Relaxed structures: Pmc21 ScAlN2(100) [wurtzite (11-20)] on P21/m HfS3(001)

3 cells of ScAlN2(100) on 5 of HfS3(001), with [001] along [100]; the film is strained by +3.3% and +1.2% in the plane and −1.6% along its normal. The learned potential PET-MAD placed the film on the substrate, for up to three pairs of terminations. DFT then relaxed up to 6 Å on each side of the interface, with the rest of the substrate held and the rest of the film rigid, and the same atoms of each slab alone.

The interface (36 Al, 30 Hf, 72 N, 90 S and 36 Sc atoms), relaxed in r2SCAN+rVV10:
264
Lattice="0 5.0957 0 -17.9544 0 0 0 0 57.6" pbc="T T F"
S -17.061 1.917 6.615
S -13.471 1.917 6.615
S -9.88 1.917 6.615
S -6.289 1.917 6.615
S -2.698 1.917 6.615
S -17.055 4.937 6.606
S -13.464 4.937 6.606
S -9.873 4.937 6.606
S -6.282 4.937 6.606
S -2.692 4.937 6.606
Hf -15.263 0.877 8.164
Hf -11.672 0.877 8.164
Hf -8.081 0.877 8.164
Hf -4.49 0.877 8.164
Hf -0.899 0.877 8.164
S -15.262 3.425 9.065
S -11.671 3.425 9.065
S -8.081 3.425 9.065
S -4.49 3.425 9.065
S -0.899 3.425 9.065
S -17.058 0.874 10.013
S -13.467 0.874 10.013
S -9.876 0.874 10.013
S -6.285 0.874 10.013
S -2.694 0.874 10.013
Hf -17.057 3.424 10.91
Hf -13.466 3.424 10.91
Hf -9.875 3.424 10.91
Hf -6.284 3.424 10.91
Hf -2.693 3.424 10.91
S -15.261 2.38 12.455
S -11.67 2.38 12.455
S -8.079 2.38 12.455
S -4.489 2.38 12.455
S -0.898 2.38 12.455
S -15.261 4.452 12.471
S -11.67 4.452 12.471
S -8.079 4.452 12.471
S -4.489 4.452 12.471
S -0.898 4.452 12.471
S -17.057 1.025 15.513
S -13.466 1.025 15.513
S -9.875 1.025 15.513
S -6.284 1.025 15.513
S -2.693 1.025 15.513
S -17.057 3.098 15.528
S -13.466 3.098 15.528
S -9.875 3.098 15.528
S -6.284 3.098 15.528
S -2.693 3.098 15.528
Hf -15.261 2.054 17.074
Hf -11.67 2.054 17.074
Hf -8.079 2.054 17.074
Hf -4.489 2.054 17.074
Hf -0.898 2.054 17.074
S -15.261 4.603 17.975
S -11.67 4.603 17.975
S -8.079 4.603 17.975
S -4.489 4.603 17.975
S -0.898 4.603 17.975
S -17.057 2.053 18.927
S -13.466 2.053 18.927
S -9.875 2.053 18.927
S -6.284 2.053 18.927
S -2.693 2.053 18.927
Hf -17.057 4.602 19.829
Hf -13.466 4.602 19.829
Hf -9.875 4.602 19.829
Hf -6.284 4.602 19.829
Hf -2.693 4.602 19.829
S -15.261 0.535 21.389
S -11.67 0.535 21.389
S -8.079 0.535 21.389
S -4.489 0.535 21.389
S -0.898 0.535 21.389
S -15.261 3.558 21.374
S -11.67 3.558 21.374
S -8.079 3.558 21.374
S -4.489 3.558 21.374
S -0.898 3.558 21.374
S -17.057 2.203 24.432
S -13.466 2.203 24.432
S -9.875 2.203 24.432
S -6.284 2.203 24.432
S -2.693 2.203 24.432
S -17.057 4.276 24.447
S -13.466 4.276 24.447
S -9.875 4.276 24.447
S -6.284 4.276 24.447
S -2.693 4.276 24.447
Hf -15.261 3.232 25.992
Hf -11.67 3.232 25.992
Hf -8.079 3.232 25.992
Hf -4.489 3.232 25.992
Hf -0.898 3.232 25.992
S -15.269 0.705 26.887
S -11.659 0.672 26.888
S -8.056 0.695 26.94
S -4.501 0.693 26.904
S -0.923 0.674 26.917
S -17.055 3.235 27.849
S -13.466 3.238 27.842
S -6.301 3.243 27.843
S -2.68 3.24 27.829
S -9.876 3.223 27.857
Hf -17.095 0.691 28.714
Hf -13.465 0.701 28.7
Hf -9.84 0.66 28.731
Hf -2.79 0.688 28.823
Hf -6.186 0.72 28.851
S -11.676 1.761 30.215
S -4.472 2.022 30.218
S -4.49 4.537 30.226
S -15.248 4.688 30.176
S -0.913 1.765 30.262
S -8.016 4.687 30.314
S -11.698 4.782 30.329
S -15.269 1.671 30.391
S -0.865 4.788 30.403
S -8.195 1.664 30.488
Sc -3.985 1.637 32.986
Sc -9.884 1.663 33.032
Sc -6.005 4.194 32.994
Sc -15.904 1.67 33.084
Sc -11.933 4.201 33.08
Sc -0.007 4.207 33.062
N -17.836 1.141 33.327
N -5.9 1.121 33.304
N -16.02 3.701 33.318
N -10.002 3.69 33.284
N -11.824 1.14 33.35
N -4.095 3.658 33.354
N -2.796 1.043 34.61
N -8.764 1.057 34.646
N -7.141 3.599 34.624
N -14.739 1.054 34.67
Al -12.954 1.706 34.747
Al -6.978 1.704 34.725
Al -1.01 1.7 34.724
N -13.125 3.599 34.662
N -1.175 3.596 34.651
Al -2.962 4.249 34.73
Al -14.913 4.256 34.739
Al -8.925 4.256 34.72
Sc -15.901 1.657 36.309
Sc -9.909 1.658 36.297
Sc -3.923 1.654 36.283
Sc -11.992 4.206 36.317
Sc -6.012 4.2 36.291
Sc -0.032 4.201 36.305
N -12.03 1.273 36.39
N -6.05 1.276 36.372
N -0.077 1.272 36.375
N -15.858 3.825 36.379
N -9.864 3.828 36.366
N -3.887 3.827 36.378
N -14.779 1.114 37.962
N -8.794 1.114 37.962
N -2.809 1.114 37.962
Al -13 1.754 37.961
Al -7.015 1.754 37.961
Al -1.03 1.754 37.961
N -13.121 3.644 37.961
N -7.137 3.644 37.961
N -1.152 3.644 37.961
Al -14.897 4.309 37.961
Al -8.912 4.309 37.961
Al -2.927 4.309 37.961
N -12.048 1.295 39.595
N -6.063 1.295 39.595
N -0.079 1.295 39.595
Sc -15.9 1.685 39.596
Sc -9.915 1.685 39.596
Sc -3.93 1.685 39.596
N -15.857 3.862 39.595
N -9.873 3.862 39.595
N -3.888 3.862 39.595
Sc -12.003 4.23 39.595
Sc -6.018 4.23 39.595
Sc -0.034 4.23 39.595
N -14.779 1.114 41.229
N -8.794 1.114 41.229
N -2.809 1.114 41.229
Al -13 1.754 41.229
Al -7.015 1.754 41.229
Al -1.03 1.754 41.229
N -13.121 3.644 41.229
N -7.137 3.644 41.229
N -1.152 3.644 41.229
Al -14.897 4.309 41.229
Al -8.912 4.309 41.229
Al -2.927 4.309 41.229
N -12.048 1.295 42.862
N -6.063 1.295 42.862
N -0.079 1.295 42.862
Sc -15.9 1.685 42.864
Sc -9.915 1.685 42.864
Sc -3.93 1.685 42.864
N -15.857 3.862 42.863
N -9.873 3.862 42.863
N -3.888 3.862 42.863
Sc -12.003 4.23 42.863
Sc -6.018 4.23 42.863
Sc -0.034 4.23 42.863
N -14.779 1.114 44.496
N -8.794 1.114 44.496
N -2.809 1.114 44.496
Al -13 1.754 44.496
Al -7.015 1.754 44.496
Al -1.03 1.754 44.496
N -13.121 3.644 44.496
N -7.137 3.644 44.496
N -1.152 3.644 44.496
Al -14.897 4.309 44.496
Al -8.912 4.309 44.496
Al -2.927 4.309 44.496
N -12.048 1.295 46.13
N -6.063 1.295 46.13
N -0.079 1.295 46.13
Sc -15.9 1.685 46.131
Sc -9.915 1.685 46.131
Sc -3.93 1.685 46.131
N -15.857 3.862 46.13
N -9.873 3.862 46.13
N -3.888 3.862 46.13
Sc -12.003 4.23 46.13
Sc -6.018 4.23 46.13
Sc -0.034 4.23 46.13
Al -13.012 1.755 47.724
Al -7.028 1.755 47.724
Al -1.043 1.755 47.724
Al -14.89 4.306 47.724
Al -8.906 4.306 47.724
Al -2.921 4.306 47.724
N -14.791 1.107 47.778
N -8.806 1.107 47.778
N -2.822 1.107 47.778
N -13.112 3.652 47.778
N -7.128 3.652 47.778
N -1.143 3.652 47.778
N -12.061 1.276 49.358
N -6.077 1.276 49.358
N -0.092 1.276 49.358
Sc -15.933 1.673 49.449
Sc -9.948 1.673 49.449
Sc -3.963 1.673 49.449
N -15.839 3.825 49.358
N -9.854 3.825 49.358
N -3.869 3.825 49.358
Sc -17.951 4.221 49.446
Sc -11.966 4.221 49.446
Sc -5.981 4.221 49.446
Al -13.225 1.842 50.698
Al -7.24 1.842 50.698
Al -1.255 1.842 50.698
Al -14.673 4.389 50.697
Al -8.688 4.389 50.697
Al -2.703 4.389 50.697
N -14.8 1.049 50.997
N -8.815 1.049 50.997
N -2.831 1.049 50.997
N -13.097 3.598 50.996
N -7.112 3.598 50.996
N -1.127 3.598 50.996

The strained slab of Pmc21 ScAlN2(100) [wurtzite (11-20)] alone (36 Al, 72 N and 36 Sc atoms), relaxed in r2SCAN+rVV10:
144
Lattice="0 5.0957 0 -17.9544 0 0 0 0 32" pbc="T T F"
Sc -15.944 1.69 7.051
Sc -9.96 1.69 7.051
Sc -3.975 1.69 7.051
Sc -11.969 4.238 7.053
Sc -5.985 4.238 7.053
Sc 0 4.238 7.053
N -17.899 1.198 7.209
N -11.914 1.198 7.209
N -5.93 1.198 7.209
N -15.999 3.745 7.208
N -10.014 3.745 7.208
N -4.029 3.745 7.208
N -14.782 1.098 8.628
N -8.797 1.098 8.628
N -2.812 1.098 8.628
N -13.133 3.644 8.629
N -7.148 3.644 8.629
N -1.163 3.644 8.629
Al -12.984 1.74 8.686
Al -6.999 1.74 8.686
Al -1.014 1.74 8.686
Al -14.931 4.289 8.685
Al -8.946 4.289 8.685
Al -2.962 4.289 8.685
N -12.054 1.3 10.336
N -6.07 1.3 10.336
N -0.085 1.3 10.336
Sc -15.909 1.687 10.293
Sc -9.924 1.687 10.293
Sc -3.939 1.687 10.293
N -15.863 3.853 10.335
N -9.878 3.853 10.335
N -3.893 3.853 10.335
Sc -12.01 4.232 10.297
Sc -6.025 4.232 10.297
Sc -0.04 4.232 10.297
N -14.79 1.136 11.939
N -8.805 1.136 11.939
N -2.82 1.136 11.939
Al -13.011 1.776 11.939
Al -7.026 1.776 11.939
Al -1.042 1.776 11.939
N -13.132 3.666 11.939
N -7.147 3.666 11.939
N -1.163 3.666 11.939
Al -14.908 4.332 11.939
Al -8.923 4.332 11.939
Al -2.938 4.332 11.939
N -12.059 1.318 13.573
N -6.074 1.318 13.573
N -0.09 1.318 13.573
Sc -15.911 1.708 13.574
Sc -9.926 1.708 13.574
Sc -3.941 1.708 13.574
N -15.868 3.884 13.573
N -9.883 3.884 13.573
N -3.899 3.884 13.573
Sc -12.014 4.252 13.573
Sc -6.029 4.252 13.573
Sc -0.045 4.252 13.573
N -14.79 1.136 15.207
N -8.805 1.136 15.207
N -2.82 1.136 15.207
Al -13.011 1.776 15.207
Al -7.026 1.776 15.207
Al -1.042 1.776 15.207
N -13.132 3.666 15.207
N -7.147 3.666 15.207
N -1.163 3.666 15.207
Al -14.908 4.332 15.207
Al -8.923 4.332 15.207
Al -2.938 4.332 15.207
N -12.059 1.318 16.84
N -6.074 1.318 16.84
N -0.09 1.318 16.84
Sc -15.911 1.708 16.842
Sc -9.926 1.708 16.842
Sc -3.941 1.708 16.842
N -15.868 3.884 16.841
N -9.883 3.884 16.841
N -3.899 3.884 16.841
Sc -12.014 4.252 16.84
Sc -6.029 4.252 16.84
Sc -0.045 4.252 16.84
N -14.79 1.136 18.474
N -8.805 1.136 18.474
N -2.82 1.136 18.474
Al -13.011 1.776 18.474
Al -7.026 1.776 18.474
Al -1.042 1.776 18.474
N -13.132 3.666 18.474
N -7.147 3.666 18.474
N -1.163 3.666 18.474
Al -14.908 4.332 18.474
Al -8.923 4.332 18.474
Al -2.938 4.332 18.474
N -12.059 1.318 20.108
N -6.074 1.318 20.108
N -0.09 1.318 20.108
Sc -15.911 1.708 20.109
Sc -9.926 1.708 20.109
Sc -3.941 1.708 20.109
N -15.868 3.884 20.108
N -9.883 3.884 20.108
N -3.899 3.884 20.108
Sc -12.014 4.252 20.108
Sc -6.029 4.252 20.108
Sc -0.045 4.252 20.108
Al -13.023 1.777 21.702
Al -7.038 1.777 21.702
Al -1.054 1.777 21.702
Al -14.902 4.328 21.703
Al -8.917 4.328 21.703
Al -2.932 4.328 21.703
N -14.802 1.13 21.756
N -8.818 1.13 21.756
N -2.833 1.13 21.756
N -13.123 3.675 21.756
N -7.139 3.675 21.756
N -1.154 3.675 21.756
N -12.072 1.299 23.335
N -6.088 1.299 23.335
N -0.103 1.299 23.335
N -15.85 3.848 23.336
N -9.865 3.848 23.336
N -3.88 3.848 23.336
Sc -15.944 1.696 23.427
Sc -9.959 1.696 23.427
Sc -3.974 1.696 23.427
Sc -11.977 4.243 23.424
Sc -5.992 4.243 23.424
Sc -0.007 4.243 23.424
Al -13.236 1.864 24.676
Al -7.251 1.864 24.676
Al -1.266 1.864 24.676
Al -14.684 4.411 24.674
Al -8.699 4.411 24.674
Al -2.714 4.411 24.674
N -14.811 1.072 24.975
N -8.826 1.072 24.975
N -2.841 1.072 24.975
N -13.108 3.62 24.974
N -7.123 3.62 24.974
N -1.138 3.62 24.974

The interface (36 Al, 30 Hf, 72 N, 90 S and 36 Sc atoms), relaxed in r2SCAN+rVV10:
264
Lattice="0 5.0957 0 -17.9544 0 0 0 0 57.6" pbc="T T F"
S -17.055 4.937 6.65
S -13.464 4.937 6.65
S -9.873 4.937 6.65
S -6.282 4.937 6.65
S -2.692 4.937 6.65
S -17.061 1.917 6.66
S -13.471 1.917 6.66
S -9.88 1.917 6.66
S -6.289 1.917 6.66
S -2.698 1.917 6.66
Hf -15.263 0.877 8.209
Hf -11.672 0.877 8.209
Hf -8.081 0.877 8.209
Hf -4.49 0.877 8.209
Hf -0.899 0.877 8.209
S -15.262 3.425 9.11
S -11.671 3.425 9.11
S -8.081 3.425 9.11
S -4.49 3.425 9.11
S -0.899 3.425 9.11
S -17.058 0.874 10.057
S -13.467 0.874 10.057
S -9.876 0.874 10.057
S -6.285 0.874 10.057
S -2.694 0.874 10.057
Hf -17.057 3.424 10.954
Hf -13.466 3.424 10.954
Hf -9.875 3.424 10.954
Hf -6.284 3.424 10.954
Hf -2.693 3.424 10.954
S -15.261 2.38 12.5
S -11.67 2.38 12.5
S -8.079 2.38 12.5
S -4.489 2.38 12.5
S -0.898 2.38 12.5
S -15.261 4.452 12.515
S -11.67 4.452 12.515
S -8.079 4.452 12.515
S -4.489 4.452 12.515
S -0.898 4.452 12.515
S -17.057 1.025 15.558
S -13.466 1.025 15.558
S -9.875 1.025 15.558
S -6.284 1.025 15.558
S -2.693 1.025 15.558
S -17.057 3.098 15.573
S -13.466 3.098 15.573
S -9.875 3.098 15.573
S -6.284 3.098 15.573
S -2.693 3.098 15.573
Hf -15.261 2.054 17.118
Hf -11.67 2.054 17.118
Hf -8.079 2.054 17.118
Hf -4.489 2.054 17.118
Hf -0.898 2.054 17.118
S -15.261 4.603 18.02
S -11.67 4.603 18.02
S -8.079 4.603 18.02
S -4.489 4.603 18.02
S -0.898 4.603 18.02
S -17.057 2.053 18.971
S -13.466 2.053 18.971
S -9.875 2.053 18.971
S -6.284 2.053 18.971
S -2.693 2.053 18.971
Hf -17.057 4.602 19.873
Hf -13.466 4.602 19.873
Hf -9.875 4.602 19.873
Hf -6.284 4.602 19.873
Hf -2.693 4.602 19.873
S -15.261 0.535 21.434
S -11.67 0.535 21.434
S -8.079 0.535 21.434
S -4.489 0.535 21.434
S -0.898 0.535 21.434
S -15.261 3.558 21.418
S -11.67 3.558 21.418
S -8.079 3.558 21.418
S -4.489 3.558 21.418
S -0.898 3.558 21.418
S -17.057 2.203 24.476
S -13.466 2.203 24.476
S -9.875 2.203 24.476
S -6.284 2.203 24.476
S -2.693 2.203 24.476
S -17.057 4.276 24.491
S -13.466 4.276 24.491
S -9.875 4.276 24.491
S -6.284 4.276 24.491
S -2.693 4.276 24.491
Hf -15.261 3.232 26.037
Hf -11.67 3.232 26.037
Hf -8.079 3.232 26.037
Hf -4.489 3.232 26.037
Hf -0.898 3.232 26.037
S -15.272 0.662 26.931
S -11.658 0.707 26.937
S -8.09 0.677 26.945
S -4.487 0.682 26.924
S -0.882 0.703 26.939
S -17.056 3.223 27.898
S -13.467 3.224 27.884
S -9.875 3.238 27.901
S -6.288 3.228 27.888
S -2.686 3.25 27.885
Hf -17.054 0.665 28.808
Hf -13.47 0.672 28.77
Hf -9.873 0.704 28.813
Hf -6.283 0.666 28.783
Hf -2.686 0.728 28.773
S -15.251 1.772 30.223
S -4.517 1.769 30.246
S -11.667 4.654 30.192
S -0.933 4.665 30.247
S -8.051 1.761 30.315
S -4.423 4.79 30.325
S -8.107 4.784 30.439
S -11.742 1.614 30.507
S -0.842 1.63 30.526
S -15.242 4.805 30.466
N -15.812 1.385 33.109
N -9.756 1.362 33.093
N -3.817 1.361 33.124
N -17.486 3.932 33.07
N -11.444 3.916 33.085
N -5.518 3.909 33.113
Al -11.373 2.131 33.275
Al -17.41 2.16 33.319
Al -15.877 4.698 33.3
Al -5.401 2.152 33.394
Al -9.858 4.696 33.364
Al -3.924 4.69 33.376
Sc -14.641 1.986 34.622
Sc -8.654 1.987 34.647
Sc -2.66 1.986 34.646
Sc -12.615 4.528 34.609
Sc -0.648 4.54 34.628
N -12.519 1.591 34.676
N -6.548 1.584 34.742
N -0.564 1.597 34.718
N -14.732 4.145 34.688
N -8.741 4.133 34.742
N -2.761 4.134 34.724
Sc -6.649 4.535 34.653
N -15.774 1.431 36.304
N -9.801 1.427 36.313
N -3.809 1.428 36.312
Al -17.553 2.081 36.341
Al -11.58 2.077 36.326
N -17.463 3.983 36.304
N -11.489 3.98 36.299
N -5.491 3.978 36.314
Al -15.68 4.625 36.332
Al -5.586 2.078 36.359
Al -9.709 4.623 36.355
Al -3.713 4.623 36.353
N -12.542 1.626 37.947
N -6.557 1.626 37.947
N -0.572 1.626 37.947
Sc -14.672 1.994 37.946
Sc -8.687 1.994 37.946
Sc -2.703 1.994 37.946
N -14.717 4.155 37.946
N -8.732 4.155 37.946
N -2.748 4.155 37.946
Sc -12.584 4.545 37.948
Sc -6.599 4.545 37.948
Sc -0.614 4.545 37.948
N -15.79 1.408 39.58
N -9.806 1.408 39.58
N -3.821 1.408 39.58
Al -17.566 2.073 39.58
Al -11.581 2.073 39.58
Al -5.596 2.073 39.58
N -17.448 3.974 39.58
N -11.463 3.974 39.58
N -5.478 3.974 39.58
Al -15.669 4.614 39.58
Al -9.684 4.614 39.58
Al -3.7 4.614 39.58
N -12.542 1.626 41.214
N -6.557 1.626 41.214
N -0.572 1.626 41.214
Sc -14.672 1.994 41.214
Sc -8.687 1.994 41.214
Sc -2.703 1.994 41.214
N -14.717 4.155 41.214
N -8.732 4.155 41.214
N -2.748 4.155 41.214
Sc -12.584 4.545 41.215
Sc -6.599 4.545 41.215
Sc -0.614 4.545 41.215
N -15.79 1.408 42.848
N -9.806 1.408 42.848
N -3.821 1.408 42.848
Al -17.566 2.073 42.848
Al -11.581 2.073 42.848
Al -5.596 2.073 42.848
N -17.448 3.974 42.848
N -11.463 3.974 42.848
N -5.478 3.974 42.848
Al -15.669 4.614 42.848
Al -9.684 4.614 42.848
Al -3.7 4.614 42.848
N -12.542 1.626 44.482
N -6.557 1.626 44.482
N -0.572 1.626 44.482
Sc -14.672 1.994 44.481
Sc -8.687 1.994 44.481
Sc -2.703 1.994 44.481
N -14.717 4.155 44.481
N -8.732 4.155 44.481
N -2.748 4.155 44.481
Sc -12.584 4.545 44.483
Sc -6.599 4.545 44.483
Sc -0.614 4.545 44.483
N -15.79 1.408 46.115
N -9.806 1.408 46.115
N -3.821 1.408 46.115
Al -17.566 2.073 46.115
Al -11.581 2.073 46.115
Al -5.596 2.073 46.115
N -17.448 3.974 46.115
N -11.463 3.974 46.115
N -5.478 3.974 46.115
Al -15.669 4.614 46.115
Al -9.684 4.614 46.115
Al -3.7 4.614 46.115
N -12.536 1.603 47.718
N -6.551 1.603 47.718
N -0.566 1.603 47.718
N -14.712 4.146 47.716
N -8.727 4.146 47.716
N -2.743 4.146 47.716
Sc -14.67 1.981 47.751
Sc -8.685 1.981 47.751
Sc -2.7 1.981 47.751
Sc -12.58 4.532 47.756
Sc -6.595 4.532 47.756
Sc -0.61 4.532 47.756
N -15.789 1.386 49.431
N -9.804 1.386 49.431
N -3.819 1.386 49.431
Al -17.595 2.023 49.382
Al -11.61 2.023 49.382
Al -5.626 2.023 49.382
N -17.442 3.934 49.434
N -11.457 3.934 49.434
N -5.472 3.934 49.434
Al -15.636 4.571 49.378
Al -9.652 4.571 49.378
Al -3.667 4.571 49.378
N -12.661 1.495 50.87
N -6.677 1.495 50.87
N -0.692 1.495 50.87
N -14.582 4.043 50.864
N -8.597 4.043 50.864
N -2.612 4.043 50.864
Sc -14.626 1.975 51.024
Sc -8.641 1.975 51.024
Sc -2.656 1.975 51.024
Sc -12.617 4.523 51.03
Sc -6.632 4.523 51.03
Sc -0.647 4.523 51.03

The strained slab of Pmc21 ScAlN2(100) [wurtzite (11-20)] alone (36 Al, 72 N and 36 Sc atoms), relaxed in r2SCAN+rVV10:
144
Lattice="0 5.0957 0 -17.9544 0 0 0 0 32" pbc="T T F"
N -15.765 1.37 7.024
N -9.78 1.37 7.024
N -3.795 1.371 7.024
N -17.467 3.918 7.024
N -11.482 3.918 7.024
N -5.497 3.918 7.024
Al -17.346 2.159 7.305
Al -11.361 2.159 7.304
Al -5.377 2.159 7.305
Al -15.885 4.707 7.305
Al -9.9 4.707 7.305
Al -3.916 4.707 7.305
Sc -14.627 1.986 8.572
Sc -8.642 1.986 8.572
Sc -2.657 1.986 8.572
Sc -12.621 4.534 8.571
Sc -6.636 4.534 8.571
Sc -0.651 4.534 8.571
N -12.518 1.592 8.663
N -6.533 1.592 8.663
N -0.548 1.592 8.663
N -14.729 4.139 8.663
N -8.745 4.139 8.663
N -2.76 4.139 8.663
N -15.772 1.432 10.25
N -9.787 1.433 10.25
N -3.802 1.433 10.25
Al -17.552 2.081 10.292
Al -11.567 2.081 10.292
Al -5.582 2.081 10.292
N -17.462 3.983 10.251
N -11.477 3.983 10.251
N -5.492 3.983 10.251
Al -15.681 4.626 10.293
Al -9.696 4.626 10.293
Al -3.711 4.626 10.293
N -12.537 1.63 11.892
N -6.553 1.63 11.892
N -0.568 1.63 11.892
Sc -14.668 1.998 11.892
Sc -8.683 1.998 11.892
Sc -2.698 1.998 11.892
N -14.713 4.159 11.891
N -8.728 4.159 11.891
N -2.743 4.159 11.891
Sc -12.58 4.549 11.893
Sc -6.595 4.549 11.893
Sc -0.61 4.549 11.893
N -15.786 1.412 13.525
N -9.801 1.412 13.525
N -3.816 1.412 13.525
Al -17.561 2.077 13.525
Al -11.577 2.077 13.525
Al -5.592 2.077 13.525
N -17.443 3.978 13.525
N -11.459 3.978 13.525
N -5.474 3.978 13.525
Al -15.665 4.618 13.525
Al -9.68 4.618 13.525
Al -3.695 4.618 13.525
N -12.537 1.63 15.159
N -6.553 1.63 15.159
N -0.568 1.63 15.159
Sc -14.668 1.998 15.159
Sc -8.683 1.998 15.159
Sc -2.698 1.998 15.159
N -14.713 4.159 15.159
N -8.728 4.159 15.159
N -2.743 4.159 15.159
Sc -12.58 4.549 15.161
Sc -6.595 4.549 15.161
Sc -0.61 4.549 15.161
N -15.786 1.412 16.793
N -9.801 1.412 16.793
N -3.816 1.412 16.793
Al -17.561 2.077 16.793
Al -11.577 2.077 16.793
Al -5.592 2.077 16.793
N -17.443 3.978 16.793
N -11.459 3.978 16.793
N -5.474 3.978 16.793
Al -15.665 4.618 16.793
Al -9.68 4.618 16.793
Al -3.695 4.618 16.793
N -12.537 1.63 18.427
N -6.553 1.63 18.427
N -0.568 1.63 18.427
Sc -14.668 1.998 18.427
Sc -8.683 1.998 18.427
Sc -2.698 1.998 18.427
N -14.713 4.159 18.426
N -8.728 4.159 18.426
N -2.743 4.159 18.426
Sc -12.58 4.549 18.428
Sc -6.595 4.549 18.428
Sc -0.61 4.549 18.428
N -15.786 1.412 20.06
N -9.801 1.412 20.06
N -3.816 1.412 20.06
Al -17.561 2.077 20.06
Al -11.577 2.077 20.06
Al -5.592 2.077 20.06
N -17.443 3.978 20.061
N -11.459 3.978 20.061
N -5.474 3.978 20.061
Al -15.665 4.618 20.06
Al -9.68 4.618 20.06
Al -3.695 4.618 20.06
N -12.532 1.607 21.663
N -6.547 1.607 21.663
N -0.562 1.607 21.663
Sc -14.665 1.985 21.696
Sc -8.681 1.985 21.696
Sc -2.696 1.985 21.696
N -14.708 4.15 21.661
N -8.723 4.15 21.661
N -2.738 4.15 21.661
Sc -12.575 4.536 21.701
Sc -6.59 4.536 21.701
Sc -0.606 4.536 21.701
Al -17.591 2.027 23.327
Al -11.606 2.027 23.327
Al -5.621 2.027 23.327
Al -15.632 4.575 23.323
Al -9.647 4.575 23.323
Al -3.663 4.575 23.323
N -15.784 1.39 23.376
N -9.8 1.39 23.376
N -3.815 1.39 23.376
N -17.437 3.938 23.379
N -11.453 3.938 23.379
N -5.468 3.938 23.379
N -12.657 1.499 24.815
N -6.672 1.499 24.815
N -0.688 1.499 24.815
N -14.577 4.048 24.809
N -8.592 4.048 24.809
N -2.608 4.048 24.809
Sc -14.622 1.98 24.969
Sc -8.637 1.98 24.969
Sc -2.652 1.98 24.969
Sc -12.612 4.527 24.975
Sc -6.628 4.527 24.975
Sc -0.643 4.527 24.975
